Relaxed surfaces of TiPb3Zr2O12 (P2/c)

Miller indices refer to the conventional cell with roughly a = 14.9 Å, b = 5.8 Å, c = 5.3 Å, beta = 90.5°. A slab's termination, or an adsorbate's site, needn't be the most stable one. Unless it was free, the lattice is the bulk crystal's, which may come from another functional.

A (010) slab (48 O, 12 Pb, 4 Ti and 8 Zr atoms), relaxed in r2SCAN+rVV10:
72
Lattice="5.2581 0 0 0.0768 14.8301 0 0 0 25.4467" pbc="T T F"
O 5.122 3.656 7.509
O 2.888 6.166 7.534
O 5.076 8.664 7.534
O 2.842 11.174 7.509
O 2.973 1.131 7.667
O 4.991 13.699 7.667
Pb 1.353 7.415 8.115
Pb 1.352 2.379 8.153
Pb 1.353 12.451 8.153
Zr 4.002 4.902 8.706
Zr 3.962 9.929 8.706
Ti 3.944 0 8.808
O 0.26 1.048 9.325
O 2.382 3.771 9.313
O 0.356 6.03 9.324
O 2.349 8.8 9.324
O 0.324 11.059 9.313
O 2.446 13.782 9.325
O 2.947 1.019 10.399
O 4.976 3.773 10.36
O 3.027 6.003 10.371
O 4.937 8.828 10.371
O 2.988 11.057 10.36
O 5.017 13.811 10.399
Ti 1.315 0 10.805
Zr 1.373 4.88 10.941
Zr 1.333 9.95 10.941
Pb 4.036 2.344 11.623
Pb 3.982 7.415 11.617
Pb 3.928 12.487 11.623
O 0.601 1.215 12.027
O 2.105 13.615 12.027
O 0.45 6.23 12.149
O 2.255 8.6 12.149
O 2.325 3.551 12.175
O 0.381 11.279 12.175
O 4.954 3.551 13.271
O 3.079 6.23 13.298
O 4.884 8.6 13.298
O 3.01 11.279 13.271
O 3.23 1.215 13.42
O 4.734 13.615 13.42
Pb 1.407 2.344 13.824
Pb 1.353 7.415 13.829
Pb 1.299 12.487 13.824
Zr 4.002 4.88 14.505
Zr 3.962 9.95 14.505
Ti 3.944 0 14.642
O 0.318 1.019 15.047
O 2.388 13.811 15.047
O 2.347 3.773 15.087
O 0.397 6.003 15.075
O 2.308 8.828 15.075
O 0.359 11.057 15.087
O 2.889 1.048 16.121
O 5.011 3.771 16.133
O 2.985 6.03 16.123
O 4.979 8.8 16.123
O 2.953 11.059 16.133
O 5.075 13.782 16.121
Ti 1.315 0 16.638
Zr 1.372 4.902 16.741
Zr 1.333 9.929 16.741
Pb 3.981 2.379 17.293
Pb 3.982 7.415 17.332
Pb 3.983 12.451 17.293
O 0.344 1.131 17.779
O 2.362 13.699 17.779
O 2.493 3.656 17.938
O 0.259 6.166 17.913
O 2.447 8.664 17.913
O 0.213 11.174 17.938

A (31-1) slab (96 O, 24 Pb, 8 Ti and 16 Zr atoms), relaxed in r2SCAN+rVV10:
144
Lattice="7.8164 0 0 -2.7435 18.8371 0 0 0 26.587" pbc="T T F"
O 2.366 7.694 7.494
O -1.229 14.144 7.469
O 5.833 1.665 7.729
O 0.142 11.623 7.714
O 3.707 5.18 7.792
O -0.666 8.52 7.787
O 3.571 14.981 7.814
O 4.366 18.061 7.756
O 3.044 2.19 7.985
O 0.568 5.46 8.334
O 4.842 11.901 8.282
Pb -1.389 10.369 8.365
Zr 0.389 13.487 8.408
Pb 2.16 3.995 8.517
Zr 3.973 7.053 8.465
O 4.495 9.192 8.495
O 0.88 15.656 8.47
Pb 2.826 16.789 8.454
O 1.315 18.373 8.478
Ti 7.303 0.844 8.563
O 0.256 2.749 8.581
Zr 0.811 7.547 8.687
Zr 5.058 13.981 8.689
Ti 4.416 1.446 8.857
Pb 3.078 10.723 8.908
Pb 6.648 4.256 9.039
Pb -0.512 17.178 8.967
O 2.255 12.658 9.246
O 5.832 6.201 9.314
O 1.252 0.18 9.361
O 1.448 9.519 9.517
O -2.133 15.934 9.56
O 4.935 3.236 9.762
O 2.655 6.865 9.92
O -0.897 13.297 9.887
O 6.175 0.689 9.98
O -1.174 10.256 10.499
O 3.066 16.636 10.568
O 2.31 3.983 10.667
O 0.118 7.663 10.741
O 3.615 1.503 10.792
O 4.385 14.048 10.759
O 3.676 10.916 10.974
O 0.089 17.304 11.035
O -0.44 4.564 11.069
Pb 1.979 0.42 11.532
Ti 4.059 3.327 11.511
Pb 6.383 6.452 11.507
O 4.847 7.969 11.474
Zr 0.66 9.601 11.454
Pb 2.813 12.855 11.476
O 1.285 14.396 11.511
Zr 4.909 16.002 11.505
O 0.491 2 11.705
O 4.537 5.162 11.787
O 0.998 11.621 11.793
Zr 5.206 9.949 11.945
O -2.565 18.012 11.915
Pb 3.049 6.721 11.989
Pb -0.515 13.164 11.96
Zr 1.629 16.364 12.025
Pb 6.485 0.719 12.056
Ti 0.985 3.798 12.069
O 2.225 8.682 12.439
O 5.481 2.586 12.528
O -1.373 15.082 12.507
O 5.718 11.96 12.647
O 2.153 18.34 12.73
O 1.381 5.681 12.76
O 2.708 3.181 12.949
O -0.796 9.336 12.928
O 3.457 15.716 12.986
O 6.592 6.414 13.638
O 3.1 12.716 13.601
O 2.28 0.26 13.659
O 0.103 3.915 13.827
O 4.404 10.092 13.857
O 0.839 16.472 13.94
O 7.076 0.914 14.148
O 3.819 7.009 14.059
O 0.114 13.35 14.08
Ti 0.5 5.797 14.518
Pb 2.815 8.877 14.531
Pb 6.252 2.875 14.598
Zr 4.928 12.068 14.562
Pb -0.745 15.268 14.627
Zr 1.351 18.484 14.642
O 1.306 10.421 14.672
O 4.763 4.434 14.8
O -2.258 16.812 14.794
O 0.993 7.595 14.882
O 4.454 1.627 15.113
Pb 2.918 3.144 15.08
Ti 5.241 6.268 15.076
Pb -0.495 9.176 15.055
Zr 1.648 12.431 15.082
O 5.272 14.037 15.076
Pb 3.744 15.578 15.111
Zr -1.919 18.832 15.133
O 1.924 5.031 15.518
O -1.348 11.129 15.552
O 2.881 17.517 15.613
O 1.366 1.933 15.846
O 5.685 8.092 15.795
O 2.172 14.384 15.828
O 6.99 5.613 15.92
O 3.491 11.797 16.019
O -0.085 18.176 16.088
O 3.125 8.906 16.607
O 6.645 2.731 16.667
O -0.362 15.136 16.7
O 4.366 6.36 16.825
O 0.874 12.498 17.027
O 0.036 0.077 17.07
O 0.232 9.416 17.226
O 3.468 3.395 17.273
O 4.302 15.774 17.341
Pb 2.653 5.339 17.548
Pb -0.748 11.255 17.62
Ti 4.884 8.149 17.73
Pb 3.479 17.71 17.679
Zr 0.673 2.049 17.9
Zr 1.499 14.451 17.898
O 1.228 6.846 18.006
Ti 1.997 8.751 18.024
O 4.806 0.404 18.092
Zr 5.328 2.542 18.122
Pb -0.676 5.6 18.07
O 5.242 10.059 18.109
Pb 3.731 11.644 18.133
O 5.677 12.777 18.117
Zr -1.648 14.945 18.179
Pb 0.129 18.064 18.222
O 0.916 4.135 18.253
O 1.715 16.532 18.305
O 6.257 7.405 18.602
O 2.15 1.076 18.8
O 5.593 4.415 18.795
O 2.191 10.372 18.831
O 2.986 13.452 18.773
O 3.467 7.93 18.858
O -1.402 16.809 18.873
O 6.934 1.902 19.093
O -0.03 14.289 19.118

A (310) slab (72 O, 18 Pb, 6 Ti and 12 Zr atoms), relaxed in r2SCAN+rVV10:
108
Lattice="5.2581 0 0 0.0768 22.8246 0 0 0 25.3664" pbc="T T F"
O 2.328 6.123 7.561
O 2.442 21.274 7.571
O 0.363 2.227 7.726
O 2.881 14.057 7.847
O 0.416 17.215 7.762
O 0.46 9.855 7.911
O 3.067 3.114 8.297
Pb 3.913 5.106 8.296
O 3.14 18.142 8.282
Pb 3.963 20.134 8.3
O 4.973 22.171 8.314
Zr 4.097 1.221 8.37
O 4.869 7.222 8.43
O 0.07 14.476 8.394
Zr 4.142 16.172 8.398
O 3.213 10.707 8.452
Pb 4.214 12.589 8.488
Ti 4.316 9.006 8.663
O 0.436 4.643 9.22
O 0.508 19.704 9.248
O 2.48 8.549 9.333
O 0.823 12.05 9.347
O 2.285 0.848 9.365
Zr 1.357 2.756 9.4
Ti 1.547 10.258 9.419
Zr 1.395 17.83 9.395
Pb 1.415 6.684 9.483
Pb 1.446 21.76 9.483
O 2.452 16.035 9.614
Pb 1.635 14.107 9.726
O 4.922 1.666 10.151
O 3.051 5.498 10.241
O 5.006 16.729 10.177
O 3.123 20.627 10.241
O 5.122 9.377 10.253
O 3.379 13.082 10.428
O 2.229 2.879 11.344
O 2.209 10.504 11.256
O 0.448 6.719 11.41
O 2.325 18.079 11.367
O 0.494 21.817 11.43
O 0.446 14.191 11.516
Zr 4.007 5.694 12.046
Pb 3.948 1.822 12.054
Pb 3.952 9.534 12.073
Pb 4.014 16.961 12.056
Zr 4.047 20.806 12.052
O 4.88 3.853 12.177
O 3.052 7.62 12.153
Ti 4.064 13.312 12.188
O 4.942 18.964 12.191
O 3.109 22.738 12.192
O 4.811 11.597 12.268
O 3.025 15.107 12.253
O 2.387 12.957 13.113
O 0.601 16.467 13.098
O 0.455 1.387 13.189
O 2.303 5.326 13.174
O 0.47 9.1 13.176
Ti 1.348 14.752 13.178
O 2.359 20.444 13.213
Pb 1.387 3.417 13.312
Zr 1.365 7.258 13.314
Pb 1.398 11.103 13.31
Pb 1.46 18.53 13.294
Zr 1.404 22.37 13.32
O 4.918 6.247 13.937
O 4.965 13.873 13.85
O 3.106 2.361 14.023
O 3.086 9.985 13.999
O 4.964 21.345 13.956
O 3.202 17.56 14.11
O 2.032 14.982 14.938
O 2.289 7.438 15.126
O 0.29 18.687 15.114
O 2.361 22.566 15.126
O 0.413 3.574 15.215
O 0.405 11.335 15.19
Pb 3.777 13.957 15.64
O 2.959 12.029 15.752
Pb 3.966 6.304 15.883
Ti 3.864 17.807 15.947
Pb 3.997 21.38 15.883
Zr 3.978 2.483 15.967
O 3.05 4.391 16.002
Zr 4.016 10.234 15.971
O 4.588 16.014 16.02
O 2.931 19.516 16.034
O 4.899 0.597 16.146
O 4.904 8.361 16.119
Ti 1.096 19.059 16.703
Pb 1.198 15.475 16.878
O 2.199 17.357 16.915
O 0.543 20.842 16.936
Zr 1.237 4.018 16.997
Zr 1.27 11.892 16.968
O 0.084 13.588 16.973
Pb 1.422 0.133 17.071
O 2.268 2.125 17.069
O 0.439 5.893 17.053
Pb 1.449 7.93 17.066
O 2.272 9.922 17.085
O 2.53 14.007 17.52
O 4.952 18.21 17.455
O 4.972 3.013 17.641
O 4.996 10.849 17.604
O 2.97 6.79 17.795
O 3.083 21.941 17.806

A (210) slab (72 O, 18 Pb, 6 Ti and 12 Zr atoms), relaxed in r2SCAN+rVV10:
108
Lattice="5.2581 0 0 0.0768 18.8075 0 0 0 28.66" pbc="T T F"
O 1.948 10.934 7.229
O 3.098 7.559 7.753
O 5.205 16.653 7.873
O 0.41 0.803 7.977
O 1.055 13.913 7.966
Pb 1.816 9.096 8.084
Ti 1.114 12.202 8.37
Zr 4.317 18.329 8.383
O 4.811 11.294 8.589
O 3.162 1.501 8.678
O 2.737 4.923 8.772
Pb 1.419 15.766 8.996
Pb 4.079 3.359 9.067
O 2.422 17.774 9.064
O 0.32 8.299 9.31
O 5.174 5.344 9.372
Zr 3.921 6.925 9.499
O 3.233 14.922 9.619
Zr 1.47 0.829 9.67
O 0.633 2.757 9.939
O 2.846 9.143 10.05
O 2.042 12.023 9.951
O 5.085 18.463 10.225
Pb 3.909 11.011 10.424
Pb 1.498 4.705 10.621
O 2.328 6.674 10.79
O 0.422 15.629 10.911
O 3.187 3.425 11.035
O 4.751 12.964 11.028
Ti 3.978 14.741 11.226
Zr 1.261 8.457 11.368
O 4.859 7.288 11.527
O 0.357 10.29 11.508
O 2.313 0.594 11.648
O 3.046 16.38 11.903
Pb 1.258 12.306 12.056
Pb 4.095 18.207 12.114
O 2.364 14.068 12.241
O 2.967 11.003 12.398
O 0.473 4.409 12.468
O 4.96 1.361 12.621
Ti 1.354 15.772 12.728
Zr 4.069 3.167 12.838
O 0.661 17.506 13.005
O 2.241 8.201 13.131
O 5.001 14.77 13.135
O 3.078 5.084 13.327
Pb 3.988 6.968 13.451
Pb 1.428 0.699 13.718
O 2.352 2.646 13.868
O 0.329 11.897 13.915
O 4.875 8.911 14.06
Zr 3.91 10.735 14.218
O 3.305 18.432 14.179
Zr 1.424 4.516 14.442
O 2.107 15.626 14.481
O 0.46 6.34 14.6
O 5.006 3.353 14.745
O 2.983 12.605 14.792
Pb 3.907 14.551 14.942
Pb 1.347 8.283 15.209
O 2.257 10.167 15.333
O 0.334 0.481 15.525
O 3.094 7.05 15.529
O 4.75 16.552 15.655
Zr 1.266 12.084 15.822
Ti 4.057 18.286 15.932
O 0.375 13.89 16.039
O 4.862 10.842 16.192
O 2.368 4.248 16.262
O 2.97 1.183 16.419
Pb 1.317 15.852 16.546
Pb 4.076 2.945 16.604
O 2.365 17.678 16.757
O 3.022 14.657 17.012
O 0.476 7.963 17.133
O 4.977 4.961 17.152
Zr 4.074 6.794 17.292
Ti 1.357 0.51 17.434
O 0.584 2.287 17.632
O 2.148 11.826 17.625
O 4.99 18.429 17.749
O 3.006 8.576 17.87
Pb 3.837 10.546 18.039
Pb 1.426 4.24 18.236
O 0.326 15.595 18.435
O 2.489 6.107 18.61
O 3.292 3.228 18.709
O 4.702 12.494 18.721
O 2.101 0.329 19.041
Zr 3.865 14.422 18.99
Zr 1.414 8.326 19.161
O 5.015 6.952 19.35
O 0.161 9.906 19.288
Pb 1.256 11.891 19.593
O 2.99 16.284 19.596
Pb 3.993 18.292 19.664
O 2.598 10.327 19.888
O 2.173 13.749 19.982
O 0.524 3.957 20.071
Ti 4.221 3.049 20.29
Zr 1.094 15.729 20.276
Pb 3.519 6.155 20.576
O 4.28 1.337 20.694
O 4.925 14.448 20.683
O 0.207 17.405 20.787
O 2.237 7.691 20.907
O 3.387 4.317 21.431

A (010) slab (72 O, 18 Pb, 6 Ti and 12 Zr atoms), relaxed in r2SCAN+rVV10 with the first 48 atoms held:
108
Lattice="5.2581 0 0 0.0768 14.8301 0 0 0 31.2301" pbc="T T F"
O 0.592 1.21 12.005
O 2.113 13.62 12.005
O 0.449 6.228 12.138
O 2.257 8.602 12.138
O 2.325 3.546 12.163
O 0.381 11.284 12.163
O 4.954 3.546 13.283
O 3.078 6.228 13.309
O 4.886 8.602 13.309
O 3.01 11.284 13.283
O 3.221 1.21 13.441
O 4.743 13.62 13.441
Pb 1.405 2.346 13.799
Pb 1.353 7.415 13.815
Pb 1.301 12.485 13.799
Zr 4.002 4.877 14.535
Zr 3.962 9.953 14.535
Ti 3.944 0 14.683
O 0.333 1.017 15.049
O 2.373 13.813 15.049
O 2.332 3.766 15.077
O 0.407 6.002 15.079
O 2.299 8.828 15.079
O 0.374 11.064 15.077
O 2.962 1.017 16.181
O 4.961 3.766 16.153
O 3.036 6.002 16.151
O 4.928 8.828 16.151
O 3.003 11.064 16.153
O 5.002 13.813 16.181
Ti 1.315 0 16.547
Zr 1.373 4.877 16.695
Zr 1.333 9.953 16.695
Pb 4.034 2.346 17.431
Pb 3.982 7.415 17.415
Pb 3.93 12.485 17.431
O 0.592 1.21 17.789
O 2.113 13.62 17.789
O 2.325 3.546 17.947
O 0.449 6.228 17.921
O 2.257 8.602 17.921
O 0.381 11.284 17.947
O 4.954 3.546 19.067
O 3.078 6.228 19.092
O 4.886 8.602 19.092
O 3.01 11.284 19.067
O 3.221 1.21 19.225
O 4.743 13.62 19.225
O 5.122 3.658 7.503
O 2.889 6.166 7.53
O 5.075 8.664 7.53
O 2.842 11.172 7.503
O 2.977 1.135 7.658
O 4.987 13.695 7.658
Pb 1.353 2.38 8.141
Pb 1.353 7.415 8.106
Pb 1.353 12.45 8.141
Zr 4.002 4.901 8.705
Zr 3.962 9.929 8.705
Ti 3.944 0 8.8
O 0.262 1.046 9.309
O 2.379 3.773 9.304
O 0.359 6.028 9.316
O 2.346 8.802 9.316
O 0.327 11.057 9.304
O 2.443 13.784 9.309
O 2.949 1.021 10.392
O 4.973 3.771 10.359
O 3.03 6.002 10.371
O 4.934 8.828 10.371
O 2.991 11.06 10.359
O 5.015 13.809 10.392
Ti 1.315 0 10.783
Zr 1.373 4.88 10.929
Zr 1.333 9.95 10.929
Pb 4.033 2.341 11.628
Pb 3.982 7.415 11.625
Pb 3.931 12.489 11.628
Pb 1.404 2.341 19.602
Pb 1.353 7.415 19.606
Pb 1.302 12.489 19.602
Zr 4.002 4.88 20.301
Zr 3.962 9.95 20.301
Ti 3.944 0 20.447
O 0.32 1.021 20.838
O 2.386 13.809 20.838
O 2.344 3.771 20.871
O 0.401 6.002 20.859
O 2.305 8.828 20.859
O 0.362 11.06 20.871
O 2.891 1.046 21.921
O 5.008 3.773 21.926
O 2.988 6.028 21.914
O 4.976 8.802 21.914
O 2.956 11.057 21.926
O 5.073 13.784 21.921
Ti 1.315 0 22.43
Zr 1.373 4.901 22.525
Zr 1.333 9.929 22.525
Pb 3.982 2.38 23.089
Pb 3.982 7.415 23.124
Pb 3.982 12.45 23.089
O 0.347 1.135 23.572
O 2.358 13.695 23.572
O 2.493 3.658 23.727
O 0.26 6.166 23.7
O 2.446 8.664 23.7
O 0.213 11.172 23.727

A (31-1) slab (144 O, 36 Pb, 12 Ti and 24 Zr atoms), relaxed in r2SCAN+rVV10 with the first 72 atoms held:
216
Lattice="7.8164 0 0 -2.7435 18.8371 0 0 0 32.7129" pbc="T T F"
O 2.312 0.275 13.626
O 6.595 6.411 13.705
O 3.13 12.714 13.666
O 0.1 3.914 13.814
O 4.423 10.074 13.923
O 0.866 16.474 13.885
O 7.038 0.9 14.068
O 3.811 6.977 14.114
O 0.08 13.337 14.096
Pb 6.27 2.839 14.596
Ti 0.548 5.784 14.553
O 1.323 10.359 14.644
Pb -0.706 15.269 14.637
O -2.241 16.781 14.642
Zr 1.411 18.471 14.609
Pb 2.854 8.848 14.661
Zr 4.975 12.058 14.653
O 4.783 4.413 14.765
O 0.98 7.581 14.885
O 4.44 1.635 15.006
Pb 2.909 3.146 14.988
Zr 1.608 12.361 15.04
O 5.261 14.051 15.008
Pb 3.726 15.563 15.013
Zr -1.956 18.774 14.997
Ti 5.216 6.21 15.097
Pb -0.506 9.156 15.054
O 1.952 5.017 15.536
O -1.274 11.094 15.582
O 2.94 17.494 15.554
O 1.34 1.92 15.727
O 5.664 8.08 15.836
O 2.154 14.358 15.765
O 6.985 5.583 15.945
O 3.451 11.72 16.024
O -0.11 18.118 15.984
O 6.592 2.674 16.689
O -0.407 15.113 16.729
O 3.058 8.81 16.768
O 0.072 0.035 16.948
O 4.379 6.313 16.877
O 0.886 12.473 16.986
O 3.5 3.299 17.131
O 0.274 9.376 17.177
O 4.359 15.736 17.159
Ti 4.827 8.183 17.616
O 4.781 0.343 17.705
Zr 0.618 2.032 17.672
Pb 2.732 5.238 17.659
Pb -0.683 11.247 17.724
O 5.602 12.758 17.706
Zr 1.438 14.456 17.716
Pb 3.573 17.668 17.7
O 1.246 6.812 17.828
O 5.26 9.98 17.948
Zr 5.067 2.336 18.06
O 0.903 4.034 18.069
Pb -0.628 5.545 18.051
Pb 3.773 11.554 18.117
Zr -1.929 14.76 18.103
O 1.724 16.45 18.07
Pb 0.189 17.962 18.076
Ti 1.679 8.609 18.16
O 2.146 1.056 18.617
O 6.231 7.416 18.599
O 3.005 13.493 18.645
O 5.619 4.319 18.79
O -1.383 16.757 18.828
O 2.126 10.479 18.898
O 6.913 1.679 19.047
O 3.448 7.982 19.008
O -0.086 14.119 19.087
O 2.359 7.745 7.535
O -1.222 14.147 7.486
O 5.823 1.671 7.668
O 4.372 18.073 7.718
O 3.701 5.22 7.797
O -0.672 8.552 7.837
O 0.156 11.632 7.756
O 3.562 14.982 7.813
O 3.035 2.221 7.946
O 0.564 5.499 8.334
O 4.84 11.913 8.313
Pb -1.385 10.397 8.432
Zr 0.397 13.501 8.434
Pb 2.829 16.806 8.428
O 1.309 18.392 8.433
Ti 7.297 0.873 8.503
O 0.236 2.785 8.55
Pb 2.151 4.023 8.495
Zr 3.967 7.086 8.494
O 0.876 15.677 8.472
O 4.491 9.216 8.561
Zr 0.808 7.58 8.732
Zr 5.055 13.992 8.696
Ti 4.409 1.464 8.805
Pb -0.525 17.204 8.928
Pb 6.645 4.31 9.032
Pb 3.07 10.742 8.952
O 1.242 0.206 9.325
O 5.829 6.243 9.345
O 2.254 12.671 9.292
O -2.135 15.948 9.546
O 1.443 9.537 9.583
O 4.935 3.26 9.72
O 6.161 0.71 9.914
O 2.652 6.885 9.947
O -0.904 13.296 9.899
O 3.079 16.655 10.537
O 2.301 4.002 10.64
O -1.168 10.281 10.565
O 3.622 1.518 10.746
O 0.129 7.673 10.796
O 4.401 14.056 10.77
O 3.667 10.933 11.022
O 0.07 17.324 10.995
O -0.448 4.592 11.067
Pb 1.984 0.448 11.504
Ti 4.073 3.35 11.467
O 4.844 7.976 11.525
Zr 0.687 9.61 11.528
Pb 2.833 12.879 11.536
O 1.282 14.387 11.504
Zr 4.94 16.023 11.495
Pb 6.385 6.472 11.562
O 0.48 2.018 11.667
O 4.526 5.179 11.792
O 1.002 11.636 11.874
O -2.571 18.045 11.897
Pb 6.457 0.742 11.979
Ti 0.973 3.809 12.042
Pb 3.04 6.746 12.016
Zr 5.19 9.96 11.994
Pb -0.538 13.156 11.967
Zr 1.612 16.368 11.959
O 5.485 2.612 12.486
O 2.248 8.687 12.516
O -1.344 15.09 12.486
O 5.713 11.95 12.713
O 2.155 18.338 12.682
O 1.39 5.674 12.782
O 2.701 3.174 12.89
O 3.443 15.694 12.915
O -0.809 9.309 12.952
O 3.035 5.084 19.761
O -0.475 11.219 19.823
O 3.856 17.536 19.798
O 0.836 8.719 19.93
O 4.329 2.444 20
O 5.144 14.893 20.031
O -0.022 5.706 20.197
O 4.558 11.781 20.227
O 0.826 18.141 20.227
Pb 2.764 1.238 20.746
Zr 4.853 4.433 20.719
Pb -0.814 7.647 20.697
Ti 1.254 10.584 20.671
Pb 3.585 13.652 20.734
O 1.224 2.758 20.838
O 2.054 15.185 20.816
Zr -2.13 16.862 20.754
O 5.517 9.214 20.921
O 1.746 12.375 21.046
O 0.944 0.006 21.208
Pb 7.209 1.514 21.177
Zr 1.539 4.783 21.185
O 5.199 6.417 21.188
Pb 3.658 7.921 21.151
Ti 5.969 11.043 21.246
Pb 0.242 13.945 21.209
Zr 2.359 17.208 21.217
O 2.674 9.801 21.646
O 6.375 3.46 21.691
O -0.588 15.906 21.717
O 5.641 0.337 21.943
O 2.097 6.72 21.917
O -1.396 12.876 21.967
O 3.394 4.113 22.148
O -0.075 10.392 22.073
O 4.219 16.575 22.176
O 3.13 1.097 22.814
O -0.426 7.508 22.766
O 3.881 13.683 22.799
O 5.108 11.134 22.993
O 0.783 4.856 23.13
O 1.618 17.282 23.167
O -0.028 1.723 23.421
O 4.213 8.15 23.368
O 0.984 14.188 23.388
Pb 3.397 10.083 23.681
Pb 6.973 3.651 23.761
Pb 0.007 16.026 23.785
Ti 5.633 12.929 23.908
Zr 4.987 0.401 24.017
Zr 1.418 6.813 23.981
O 5.552 5.177 24.152
Zr 6.075 7.308 24.219
Pb 0.075 10.37 24.217
O 1.99 11.608 24.163
Ti 2.746 13.521 24.21
O -1.394 17.554 24.241
Zr 1.829 0.893 24.279
Pb 3.611 3.996 24.281
O -1.827 14.838 24.28
Pb 4.47 16.424 24.285
O 5.202 2.48 24.4
O 1.662 8.894 24.379
O -0.809 12.172 24.767
O 2.898 5.841 24.876
O 6.341 9.173 24.916
O 3.737 18.248 24.9
O 2.07 2.761 24.957
O 4.219 12.722 25.045
O 2.927 15.157 24.995
O 3.448 0.246 25.227
O -0.133 6.648 25.177
